Relaxed structures from a DFT study of the reaction CH3* + H* → CH4(g) (recombinative desorption) at two neighbouring rebonded atoms at a step's foot (Ge-CH3 and Ge-H) on otherwise H-covered Si(001)-2×1 with rebonded SB steps

They can include metastable forms and reference structures, such as a clean host or a free molecule. Learned potentials proposed many of the starting structures, and made any amorphous part.

A slab (CGe2H94Si202), relaxed in r2SCAN+rVV10 with the first 128 atoms held:
299
Lattice="15.3748 0 0 0 30.7495 0 0 0 25" pbc="T T F"
H 1.922 0.789 6
H 5.766 0.789 6
H 9.609 0.789 6
H 13.453 0.789 6
H 1.922 3.055 6
H 5.766 3.055 6
H 9.609 3.055 6
H 13.453 3.055 6
H 1.922 4.633 6
H 5.766 4.633 6
H 9.609 4.633 6
H 13.453 4.633 6
H 1.922 6.899 6
H 5.766 6.899 6
H 9.609 6.899 6
H 13.453 6.899 6
H 1.922 8.476 6
H 5.766 8.476 6
H 9.609 8.476 6
H 13.453 8.476 6
H 1.922 10.742 6
H 5.766 10.742 6
H 9.609 10.742 6
H 13.453 10.742 6
H 1.922 12.32 6
H 5.766 12.32 6
H 9.609 12.32 6
H 13.453 12.32 6
H 1.922 14.586 6
H 5.766 14.586 6
H 9.609 14.586 6
H 13.453 14.586 6
H 1.922 16.164 6
H 5.766 16.164 6
H 9.609 16.164 6
H 13.453 16.164 6
H 1.922 18.43 6
H 5.766 18.43 6
H 9.609 18.43 6
H 13.453 18.43 6
H 1.922 20.007 6
H 5.766 20.007 6
H 9.609 20.007 6
H 13.453 20.007 6
H 1.922 22.273 6
H 5.766 22.273 6
H 9.609 22.273 6
H 13.453 22.273 6
H 1.922 23.851 6
H 5.766 23.851 6
H 9.609 23.851 6
H 13.453 23.851 6
H 1.922 26.117 6
H 5.766 26.117 6
H 9.609 26.117 6
H 13.453 26.117 6
H 1.922 27.695 6
H 5.766 27.695 6
H 9.609 27.695 6
H 13.453 27.695 6
H 1.922 29.961 6
H 5.766 29.961 6
H 9.609 29.961 6
H 13.453 29.961 6
Si 1.922 1.922 6.968
Si 5.766 1.922 6.968
Si 9.609 1.922 6.968
Si 13.453 1.922 6.968
Si 1.922 5.766 6.968
Si 5.766 5.766 6.968
Si 9.609 5.766 6.968
Si 13.453 5.766 6.968
Si 1.922 9.609 6.968
Si 5.766 9.609 6.968
Si 9.609 9.609 6.968
Si 13.453 9.609 6.968
Si 1.922 13.453 6.968
Si 5.766 13.453 6.968
Si 9.609 13.453 6.968
Si 13.453 13.453 6.968
Si 1.922 17.297 6.968
Si 5.766 17.297 6.968
Si 9.609 17.297 6.968
Si 13.453 17.297 6.968
Si 1.922 21.14 6.968
Si 5.766 21.14 6.968
Si 9.609 21.14 6.968
Si 13.453 21.14 6.968
Si 1.922 24.984 6.968
Si 5.766 24.984 6.968
Si 9.609 24.984 6.968
Si 13.453 24.984 6.968
Si 1.922 28.828 6.968
Si 5.766 28.828 6.968
Si 9.609 28.828 6.968
Si 13.453 28.828 6.968
Si 0 1.922 8.327
Si 3.844 1.922 8.327
Si 7.687 1.922 8.327
Si 11.531 1.922 8.327
Si 0 5.766 8.327
Si 3.844 5.766 8.327
Si 7.687 5.766 8.327
Si 11.531 5.766 8.327
Si 0 9.609 8.327
Si 3.844 9.609 8.327
Si 7.687 9.609 8.327
Si 11.531 9.609 8.327
Si 0 13.453 8.327
Si 3.844 13.453 8.327
Si 7.687 13.453 8.327
Si 11.531 13.453 8.327
Si 0 17.297 8.327
Si 3.844 17.297 8.327
Si 7.687 17.297 8.327
Si 11.531 17.297 8.327
Si 0 21.14 8.327
Si 3.844 21.14 8.327
Si 7.687 21.14 8.327
Si 11.531 21.14 8.327
Si 0 24.984 8.327
Si 3.844 24.984 8.327
Si 7.687 24.984 8.327
Si 11.531 24.984 8.327
Si 0 28.828 8.327
Si 3.844 28.828 8.327
Si 7.687 28.828 8.327
Si 11.531 28.828 8.327
Si 0 3.843 9.63
Si 3.843 3.843 9.63
Si 7.687 3.843 9.629
Si 11.531 3.843 9.63
Si 3.866 11.528 9.616
Si 7.669 11.526 9.619
Si 11.548 11.526 9.62
Si 15.354 11.528 9.616
Si 3.863 26.911 9.615
Si 7.668 26.911 9.615
Si 11.551 26.911 9.615
Si 15.355 26.911 9.615
Si 3.869 15.381 9.669
Si 7.663 15.38 9.67
Si 11.555 15.38 9.67
Si 15.35 15.381 9.669
Si 3.876 19.219 9.71
Si 7.654 19.219 9.71
Si 11.564 19.219 9.71
Si 15.342 19.219 9.71
Si 3.868 23.057 9.668
Si 7.662 23.057 9.668
Si 11.556 23.057 9.668
Si 15.35 23.057 9.669
Si 0 7.716 9.792
Si 3.844 7.716 9.791
Si 7.683 7.717 9.793
Si 11.535 7.717 9.793
Si 3.846 30.719 9.794
Si 7.685 30.719 9.794
Si 11.533 30.719 9.794
Si 15.373 30.719 9.794
Si 1.922 3.843 10.944
Si 5.765 3.842 10.944
Si 9.609 3.841 10.944
Si 13.453 3.842 10.944
Si 1.923 11.498 10.866
Si 9.608 11.496 10.879
Si 1.922 26.94 10.869
Si 9.609 26.94 10.868
Si 5.766 11.579 10.962
Si 13.453 11.579 10.96
Si 1.922 15.381 10.952
Si 9.609 15.379 10.955
Si 1.922 19.219 11.006
Si 9.609 19.22 11.005
Si 1.922 23.056 10.953
Si 9.609 23.057 10.952
Si 5.765 26.857 10.957
Si 13.453 26.857 10.957
Si 5.765 15.427 11.074
Si 13.453 15.428 11.073
Si 5.765 23.01 11.072
Si 13.453 23.01 11.072
Si 1.922 7.756 11.233
Si 5.76 7.774 11.241
Si 9.61 7.751 11.229
Si 13.458 7.773 11.242
Si 5.765 19.22 11.173
Si 13.453 19.219 11.174
Si 1.922 30.679 11.234
Si 5.766 30.659 11.245
Si 9.609 30.679 11.234
Si 13.453 30.658 11.245
Si 1.922 13.394 12.16
Si 9.606 13.395 12.173
Si 1.922 25.043 12.161
Si 9.609 25.044 12.16
Si 5.768 13.472 12.344
Si 13.453 13.471 12.342
Si 1.922 17.269 12.304
Si 9.609 17.271 12.302
Si 1.922 21.168 12.304
Si 9.609 21.17 12.303
Si 5.766 24.967 12.338
Si 13.453 24.967 12.338
Si 1.922 2.009 12.428
Si 5.765 2.002 12.426
Si 9.609 2.008 12.429
Si 13.453 2.002 12.426
Si 1.922 5.677 12.428
Si 5.764 5.683 12.424
Si 9.61 5.675 12.426
Si 13.454 5.682 12.426
Si 1.922 9.848 12.52
Si 9.602 9.833 12.515
Si 1.922 28.588 12.525
Si 9.609 28.589 12.525
Si 5.74 9.871 12.552
Si 13.484 9.871 12.551
Si 5.765 17.274 12.555
Si 13.453 17.274 12.555
Si 5.765 21.166 12.555
Si 13.453 21.166 12.555
Si 5.765 28.558 12.559
Si 13.453 28.558 12.559
Si -0.001 2.637 13.642
Si 3.845 2.637 13.642
Si 7.686 2.637 13.641
Si 11.533 2.637 13.642
Si -0.001 5.047 13.642
Si 3.845 5.048 13.641
Si 7.685 5.049 13.638
Si 11.533 5.048 13.64
Si 0.065 13.133 13.568
Si 3.781 13.133 13.567
Si 7.748 13.156 13.582
Si 11.469 13.164 13.576
Si 0.063 25.303 13.567
Si 3.781 25.304 13.567
Si 7.75 25.305 13.566
Si 11.469 25.305 13.566
Si 0.036 10.634 13.735
Si 3.81 10.633 13.732
Si 0.024 27.802 13.736
Si 3.82 27.802 13.736
Si 7.711 27.803 13.736
Si 11.507 27.803 13.736
Ge 7.698 10.606 13.804
Ge 11.518 10.621 13.77
Si 0.116 17.181 13.804
Si 3.728 17.181 13.803
Si 7.803 17.193 13.803
Si 11.415 17.193 13.803
Si 0.116 21.257 13.804
Si 3.728 21.257 13.803
Si 7.803 21.262 13.802
Si 11.415 21.262 13.802
Si 0.712 15.068 14.901
Si 3.132 15.067 14.9
Si 8.398 15.09 14.907
Si 10.818 15.091 14.909
Si 0.712 23.37 14.9
Si 3.132 23.37 14.9
Si 8.399 23.374 14.9
Si 10.819 23.374 14.9
H 0 2.111 15.039
H 3.844 2.111 15.039
H 7.686 2.113 15.04
H 11.532 2.111 15.039
H -0.001 5.574 15.039
H 3.845 5.574 15.039
H 7.687 5.577 15.036
H 11.531 5.575 15.038
Si 0.715 19.219 14.98
Si 3.129 19.219 14.98
Si 8.402 19.228 14.98
Si 10.816 19.228 14.98
H 0.049 10.139 15.144
H 3.793 10.14 15.142
H 0.039 28.294 15.146
H 3.804 28.294 15.146
H 7.727 28.295 15.145
H 11.492 28.294 15.145
H 11.506 10.108 15.221
H 7.71 8.856 15.654
C 7.719 9.946 15.657
H 6.84 10.312 16.187
H 8.618 10.298 16.162
H 0.227 15.068 16.314
H 3.617 15.068 16.313
H 7.912 15.094 16.32
H 11.306 15.093 16.321
H 0.227 23.37 16.313
H 3.617 23.37 16.313
H 7.914 23.372 16.313
H 11.305 23.372 16.313
H 0.221 19.219 16.39
H 3.623 19.219 16.39
H 7.907 19.226 16.39
H 11.311 19.226 16.39

A slab (Ge2H90Si202), relaxed in r2SCAN+rVV10 with the first 128 atoms held:
294
Lattice="15.3748 0 0 0 30.7495 0 0 0 25" pbc="T T F"
H 1.922 0.789 6
H 5.766 0.789 6
H 9.609 0.789 6
H 13.453 0.789 6
H 1.922 3.055 6
H 5.766 3.055 6
H 9.609 3.055 6
H 13.453 3.055 6
H 1.922 4.633 6
H 5.766 4.633 6
H 9.609 4.633 6
H 13.453 4.633 6
H 1.922 6.899 6
H 5.766 6.899 6
H 9.609 6.899 6
H 13.453 6.899 6
H 1.922 8.476 6
H 5.766 8.476 6
H 9.609 8.476 6
H 13.453 8.476 6
H 1.922 10.742 6
H 5.766 10.742 6
H 9.609 10.742 6
H 13.453 10.742 6
H 1.922 12.32 6
H 5.766 12.32 6
H 9.609 12.32 6
H 13.453 12.32 6
H 1.922 14.586 6
H 5.766 14.586 6
H 9.609 14.586 6
H 13.453 14.586 6
H 1.922 16.164 6
H 5.766 16.164 6
H 9.609 16.164 6
H 13.453 16.164 6
H 1.922 18.43 6
H 5.766 18.43 6
H 9.609 18.43 6
H 13.453 18.43 6
H 1.922 20.007 6
H 5.766 20.007 6
H 9.609 20.007 6
H 13.453 20.007 6
H 1.922 22.273 6
H 5.766 22.273 6
H 9.609 22.273 6
H 13.453 22.273 6
H 1.922 23.851 6
H 5.766 23.851 6
H 9.609 23.851 6
H 13.453 23.851 6
H 1.922 26.117 6
H 5.766 26.117 6
H 9.609 26.117 6
H 13.453 26.117 6
H 1.922 27.695 6
H 5.766 27.695 6
H 9.609 27.695 6
H 13.453 27.695 6
H 1.922 29.961 6
H 5.766 29.961 6
H 9.609 29.961 6
H 13.453 29.961 6
Si 1.922 1.922 6.968
Si 5.766 1.922 6.968
Si 9.609 1.922 6.968
Si 13.453 1.922 6.968
Si 1.922 5.766 6.968
Si 5.766 5.766 6.968
Si 9.609 5.766 6.968
Si 13.453 5.766 6.968
Si 1.922 9.609 6.968
Si 5.766 9.609 6.968
Si 9.609 9.609 6.968
Si 13.453 9.609 6.968
Si 1.922 13.453 6.968
Si 5.766 13.453 6.968
Si 9.609 13.453 6.968
Si 13.453 13.453 6.968
Si 1.922 17.297 6.968
Si 5.766 17.297 6.968
Si 9.609 17.297 6.968
Si 13.453 17.297 6.968
Si 1.922 21.14 6.968
Si 5.766 21.14 6.968
Si 9.609 21.14 6.968
Si 13.453 21.14 6.968
Si 1.922 24.984 6.968
Si 5.766 24.984 6.968
Si 9.609 24.984 6.968
Si 13.453 24.984 6.968
Si 1.922 28.828 6.968
Si 5.766 28.828 6.968
Si 9.609 28.828 6.968
Si 13.453 28.828 6.968
Si 0 1.922 8.327
Si 3.844 1.922 8.327
Si 7.687 1.922 8.327
Si 11.531 1.922 8.327
Si 0 5.766 8.327
Si 3.844 5.766 8.327
Si 7.687 5.766 8.327
Si 11.531 5.766 8.327
Si 0 9.609 8.327
Si 3.844 9.609 8.327
Si 7.687 9.609 8.327
Si 11.531 9.609 8.327
Si 0 13.453 8.327
Si 3.844 13.453 8.327
Si 7.687 13.453 8.327
Si 11.531 13.453 8.327
Si 0 17.297 8.327
Si 3.844 17.297 8.327
Si 7.687 17.297 8.327
Si 11.531 17.297 8.327
Si 0 21.14 8.327
Si 3.844 21.14 8.327
Si 7.687 21.14 8.327
Si 11.531 21.14 8.327
Si 0 24.984 8.327
Si 3.844 24.984 8.327
Si 7.687 24.984 8.327
Si 11.531 24.984 8.327
Si 0 28.828 8.327
Si 3.844 28.828 8.327
Si 7.687 28.828 8.327
Si 11.531 28.828 8.327
Si 0 3.844 9.629
Si 3.842 3.843 9.63
Si 7.689 3.843 9.63
Si 11.533 3.843 9.628
Si 3.852 11.525 9.615
Si 7.687 11.526 9.623
Si 11.55 11.52 9.634
Si 15.338 11.529 9.617
Si 3.863 26.911 9.615
Si 7.668 26.911 9.615
Si 11.551 26.911 9.615
Si 15.355 26.911 9.615
Si 3.863 15.383 9.667
Si 7.666 15.381 9.669
Si 11.561 15.383 9.67
Si 15.345 15.381 9.668
Si 3.876 19.219 9.711
Si 7.655 19.22 9.71
Si 11.566 19.22 9.709
Si 15.342 19.219 9.709
Si 3.868 23.057 9.669
Si 7.662 23.057 9.668
Si 11.557 23.057 9.668
Si 15.35 23.057 9.668
Si 3.834 7.712 9.783
Si 7.693 7.715 9.788
Si 11.549 7.712 9.789
Si 15.369 7.715 9.792
Si 3.845 30.719 9.794
Si 7.686 30.719 9.795
Si 11.534 30.719 9.794
Si 15.373 30.719 9.794
Si 1.921 3.843 10.944
Si 5.765 3.838 10.942
Si 9.612 3.838 10.942
Si 13.454 3.846 10.945
Si 1.91 11.498 10.866
Si 9.605 11.5 10.928
Si 5.774 11.598 10.947
Si 1.922 26.94 10.869
Si 9.609 26.942 10.868
Si 13.446 11.569 10.98
Si 1.917 15.382 10.952
Si 9.613 15.39 10.953
Si 1.921 19.22 11.006
Si 9.611 19.226 11.002
Si 1.922 23.057 10.953
Si 9.609 23.061 10.95
Si 5.765 26.859 10.957
Si 13.453 26.859 10.957
Si 5.763 15.445 11.064
Si 13.454 15.42 11.08
Si 5.765 23.012 11.072
Si 13.454 23.012 11.072
Si 5.759 7.747 11.213
Si 9.619 7.741 11.218
Si 1.919 7.756 11.231
Si 5.765 19.225 11.173
Si 13.455 19.221 11.172
Si 1.921 30.679 11.234
Si 5.766 30.659 11.244
Si 9.61 30.679 11.234
Si 13.454 30.66 11.244
Si 13.462 7.796 11.251
Si 1.908 13.395 12.158
Si 9.657 13.423 12.191
Si 1.922 25.044 12.161
Si 9.609 25.047 12.16
Si 5.749 13.492 12.334
Si 1.919 17.27 12.303
Si 9.616 17.282 12.302
Si 1.922 21.169 12.303
Si 9.61 21.176 12.302
Si 5.765 24.969 12.338
Si 13.453 24.969 12.337
Si 1.921 2.01 12.428
Si 5.766 2.002 12.427
Si 9.612 2.008 12.429
Si 13.454 2.004 12.425
Si 1.92 5.677 12.427
Si 5.764 5.675 12.426
Si 9.616 5.671 12.422
Si 13.455 5.692 12.418
Si 13.429 13.467 12.353
Si 1.913 9.847 12.52
Si 5.704 9.833 12.514
Si 1.922 28.589 12.525
Si 9.609 28.59 12.524
Si 9.804 9.775 12.563
Si 13.41 9.879 12.578
Si 5.764 17.282 12.558
Si 13.453 17.276 12.551
Si 5.765 21.17 12.556
Si 13.454 21.168 12.554
Si 5.765 28.559 12.559
Si 13.454 28.56 12.558
Ge 7.771 10.71 13.39
Si 7.754 13.259 13.543
Si 3.845 2.636 13.641
Si 7.687 2.639 13.639
Si 11.535 2.64 13.641
Si 15.373 2.64 13.641
Si 3.842 5.047 13.641
Si 7.69 5.051 13.636
Si 11.539 5.052 13.639
Si 15.37 5.051 13.639
Si 0.05 13.123 13.565
Si 3.77 13.145 13.563
Si 11.476 13.13 13.633
Si 0.062 25.304 13.567
Si 3.781 25.305 13.567
Si 7.75 25.309 13.566
Si 11.469 25.31 13.566
Si 0.008 10.616 13.722
Si 3.805 10.65 13.725
Si 0.024 27.803 13.736
Si 3.82 27.803 13.736
Si 7.711 27.806 13.735
Si 11.508 27.807 13.735
Si 0.113 17.18 13.803
Si 3.725 17.184 13.804
Si 7.807 17.213 13.799
Si 11.42 17.208 13.805
Si 0.115 21.257 13.803
Si 3.727 21.259 13.804
Si 7.804 21.271 13.801
Si 11.417 21.272 13.801
Ge 11.567 10.499 14.15
Si 0.703 15.061 14.895
Si 3.123 15.073 14.902
Si 8.431 15.135 14.927
Si 10.85 15.103 14.9
Si 0.711 23.371 14.9
Si 3.131 23.371 14.901
Si 8.4 23.38 14.901
Si 10.821 23.381 14.9
H 0 2.113 15.039
H 3.845 2.111 15.039
H 7.687 2.118 15.039
H 11.533 2.114 15.038
H -0.001 5.577 15.037
H 3.847 5.576 15.038
H 7.689 5.577 15.033
H 11.531 5.579 15.036
Si 0.712 19.219 14.979
Si 3.127 19.221 14.981
Si 8.407 19.243 14.982
Si 10.821 19.241 14.979
H 0.049 10.137 15.136
H 3.832 10.143 15.128
H 0.039 28.295 15.145
H 3.804 28.295 15.145
H 7.727 28.298 15.145
H 11.492 28.298 15.144
H 0.225 15.068 16.311
H 3.613 15.066 16.313
H 7.913 15.109 16.327
H 11.315 15.131 16.32
H 0.227 23.37 16.313
H 3.616 23.37 16.314
H 7.914 23.376 16.313
H 11.306 23.377 16.313
H 0.22 19.22 16.389
H 3.622 19.22 16.39
H 7.908 19.235 16.39
H 11.315 19.239 16.389

A slab (Ge2H92Si202), relaxed in r2SCAN+rVV10 with the first 128 atoms held:
296
Lattice="15.3748 0 0 0 30.7495 0 0 0 25" pbc="T T F"
H 1.922 0.789 6
H 5.766 0.789 6
H 9.609 0.789 6
H 13.453 0.789 6
H 1.922 3.055 6
H 5.766 3.055 6
H 9.609 3.055 6
H 13.453 3.055 6
H 1.922 4.633 6
H 5.766 4.633 6
H 9.609 4.633 6
H 13.453 4.633 6
H 1.922 6.899 6
H 5.766 6.899 6
H 9.609 6.899 6
H 13.453 6.899 6
H 1.922 8.476 6
H 5.766 8.476 6
H 9.609 8.476 6
H 13.453 8.476 6
H 1.922 10.742 6
H 5.766 10.742 6
H 9.609 10.742 6
H 13.453 10.742 6
H 1.922 12.32 6
H 5.766 12.32 6
H 9.609 12.32 6
H 13.453 12.32 6
H 1.922 14.586 6
H 5.766 14.586 6
H 9.609 14.586 6
H 13.453 14.586 6
H 1.922 16.164 6
H 5.766 16.164 6
H 9.609 16.164 6
H 13.453 16.164 6
H 1.922 18.43 6
H 5.766 18.43 6
H 9.609 18.43 6
H 13.453 18.43 6
H 1.922 20.007 6
H 5.766 20.007 6
H 9.609 20.007 6
H 13.453 20.007 6
H 1.922 22.273 6
H 5.766 22.273 6
H 9.609 22.273 6
H 13.453 22.273 6
H 1.922 23.851 6
H 5.766 23.851 6
H 9.609 23.851 6
H 13.453 23.851 6
H 1.922 26.117 6
H 5.766 26.117 6
H 9.609 26.117 6
H 13.453 26.117 6
H 1.922 27.695 6
H 5.766 27.695 6
H 9.609 27.695 6
H 13.453 27.695 6
H 1.922 29.961 6
H 5.766 29.961 6
H 9.609 29.961 6
H 13.453 29.961 6
Si 1.922 1.922 6.968
Si 5.766 1.922 6.968
Si 9.609 1.922 6.968
Si 13.453 1.922 6.968
Si 1.922 5.766 6.968
Si 5.766 5.766 6.968
Si 9.609 5.766 6.968
Si 13.453 5.766 6.968
Si 1.922 9.609 6.968
Si 5.766 9.609 6.968
Si 9.609 9.609 6.968
Si 13.453 9.609 6.968
Si 1.922 13.453 6.968
Si 5.766 13.453 6.968
Si 9.609 13.453 6.968
Si 13.453 13.453 6.968
Si 1.922 17.297 6.968
Si 5.766 17.297 6.968
Si 9.609 17.297 6.968
Si 13.453 17.297 6.968
Si 1.922 21.14 6.968
Si 5.766 21.14 6.968
Si 9.609 21.14 6.968
Si 13.453 21.14 6.968
Si 1.922 24.984 6.968
Si 5.766 24.984 6.968
Si 9.609 24.984 6.968
Si 13.453 24.984 6.968
Si 1.922 28.828 6.968
Si 5.766 28.828 6.968
Si 9.609 28.828 6.968
Si 13.453 28.828 6.968
Si 0 1.922 8.327
Si 3.844 1.922 8.327
Si 7.687 1.922 8.327
Si 11.531 1.922 8.327
Si 0 5.766 8.327
Si 3.844 5.766 8.327
Si 7.687 5.766 8.327
Si 11.531 5.766 8.327
Si 0 9.609 8.327
Si 3.844 9.609 8.327
Si 7.687 9.609 8.327
Si 11.531 9.609 8.327
Si 0 13.453 8.327
Si 3.844 13.453 8.327
Si 7.687 13.453 8.327
Si 11.531 13.453 8.327
Si 0 17.297 8.327
Si 3.844 17.297 8.327
Si 7.687 17.297 8.327
Si 11.531 17.297 8.327
Si 0 21.14 8.327
Si 3.844 21.14 8.327
Si 7.687 21.14 8.327
Si 11.531 21.14 8.327
Si 0 24.984 8.327
Si 3.844 24.984 8.327
Si 7.687 24.984 8.327
Si 11.531 24.984 8.327
Si 0 28.828 8.327
Si 3.844 28.828 8.327
Si 7.687 28.828 8.327
Si 11.531 28.828 8.327
Si 0 3.843 9.63
Si 3.843 3.843 9.63
Si 7.688 3.843 9.63
Si 11.531 3.843 9.63
Si 3.864 11.528 9.615
Si 7.669 11.526 9.619
Si 11.55 11.526 9.619
Si 15.354 11.528 9.615
Si 3.863 26.911 9.615
Si 7.668 26.911 9.615
Si 11.551 26.911 9.615
Si 15.355 26.911 9.615
Si 3.868 15.381 9.668
Si 7.663 15.38 9.669
Si 11.556 15.38 9.669
Si 15.35 15.381 9.669
Si 3.876 19.219 9.71
Si 7.654 19.219 9.71
Si 11.564 19.219 9.71
Si 15.342 19.219 9.711
Si 3.868 23.057 9.668
Si 7.662 23.057 9.668
Si 11.556 23.057 9.668
Si 15.35 23.057 9.669
Si 0 7.716 9.792
Si 3.844 7.716 9.792
Si 7.684 7.717 9.793
Si 11.535 7.717 9.794
Si 3.846 30.719 9.794
Si 7.686 30.719 9.794
Si 11.533 30.719 9.794
Si 15.373 30.719 9.794
Si 1.922 3.843 10.944
Si 5.765 3.842 10.944
Si 9.609 3.84 10.944
Si 13.453 3.842 10.944
Si 1.922 11.498 10.867
Si 9.609 11.495 10.877
Si 1.922 26.94 10.869
Si 9.609 26.94 10.869
Si 5.765 11.579 10.961
Si 13.454 11.579 10.961
Si 1.922 15.381 10.953
Si 9.61 15.38 10.954
Si 1.922 19.219 11.006
Si 9.609 19.22 11.005
Si 1.922 23.056 10.953
Si 9.609 23.057 10.952
Si 5.765 26.857 10.957
Si 13.453 26.857 10.957
Si 5.765 15.428 11.073
Si 13.453 15.427 11.074
Si 5.765 23.01 11.072
Si 13.453 23.01 11.072
Si 9.609 7.749 11.23
Si 1.922 7.756 11.233
Si 5.761 7.772 11.243
Si 13.458 7.773 11.243
Si 5.765 19.22 11.173
Si 13.453 19.219 11.174
Si 1.922 30.679 11.234
Si 5.766 30.659 11.245
Si 9.609 30.679 11.234
Si 13.453 30.659 11.245
Si 1.922 13.394 12.16
Si 9.61 13.395 12.17
Si 1.922 25.043 12.161
Si 9.609 25.044 12.161
Si 5.765 13.472 12.342
Si 13.454 13.471 12.342
Si 1.922 17.269 12.304
Si 9.609 17.272 12.303
Si 1.922 21.168 12.304
Si 9.609 21.17 12.303
Si 5.766 24.967 12.338
Si 13.453 24.967 12.338
Si 1.922 2.009 12.428
Si 5.765 2.002 12.426
Si 9.609 2.008 12.429
Si 13.453 2.002 12.426
Si 1.922 5.676 12.429
Si 5.765 5.681 12.426
Si 9.609 5.673 12.428
Si 13.454 5.681 12.426
Si 1.922 9.848 12.521
Si 9.61 9.833 12.515
Si 1.922 28.588 12.525
Si 9.609 28.588 12.525
Si 5.735 9.872 12.552
Si 13.485 9.871 12.552
Si 5.765 17.274 12.555
Si 13.454 17.274 12.555
Si 5.765 21.166 12.555
Si 13.453 21.166 12.555
Si 5.765 28.558 12.559
Si 13.453 28.558 12.559
Si -0.001 2.636 13.642
Si 3.845 2.637 13.641
Si 7.686 2.637 13.642
Si 11.533 2.637 13.641
Si -0.001 5.047 13.642
Si 3.845 5.047 13.642
Si 7.685 5.048 13.641
Si 11.533 5.047 13.641
Si 0.065 13.133 13.568
Si 3.779 13.133 13.568
Si 7.749 13.164 13.576
Si 11.47 13.163 13.577
Si 0.062 25.303 13.567
Si 3.781 25.304 13.567
Si 7.75 25.305 13.566
Si 11.469 25.305 13.567
Si 0.036 10.634 13.736
Si 3.808 10.634 13.736
Si 0.024 27.802 13.736
Si 3.82 27.802 13.736
Si 7.711 27.803 13.736
Si 11.507 27.803 13.736
Ge 7.699 10.622 13.773
Ge 11.52 10.621 13.773
Si 0.116 17.181 13.804
Si 3.728 17.181 13.804
Si 7.803 17.193 13.803
Si 11.416 17.193 13.803
Si 0.116 21.257 13.804
Si 3.728 21.257 13.804
Si 7.803 21.262 13.802
Si 11.416 21.262 13.803
Si 0.712 15.068 14.901
Si 3.132 15.068 14.901
Si 8.399 15.09 14.91
Si 10.819 15.09 14.91
Si 0.712 23.37 14.9
Si 3.132 23.37 14.9
Si 8.399 23.374 14.9
Si 10.819 23.374 14.9
H 0 2.11 15.039
H 3.844 2.11 15.039
H 7.686 2.11 15.039
H 11.532 2.11 15.039
H -0.001 5.574 15.04
H 3.845 5.574 15.039
H 7.686 5.575 15.039
H 11.531 5.574 15.039
Si 0.715 19.219 14.98
Si 3.129 19.219 14.98
Si 8.402 19.228 14.98
Si 10.817 19.228 14.98
H 0.049 10.139 15.145
H 3.794 10.14 15.145
H 0.039 28.293 15.146
H 3.804 28.294 15.146
H 7.727 28.294 15.146
H 11.492 28.294 15.145
H 7.719 10.108 15.223
H 11.5 10.106 15.222
H 0.227 15.068 16.314
H 3.617 15.068 16.314
H 7.911 15.091 16.321
H 11.307 15.092 16.322
H 0.227 23.369 16.314
H 3.616 23.37 16.314
H 7.914 23.372 16.313
H 11.304 23.372 16.313
H 0.222 19.219 16.39
H 3.623 19.219 16.39
H 7.908 19.225 16.39
H 11.311 19.225 16.39
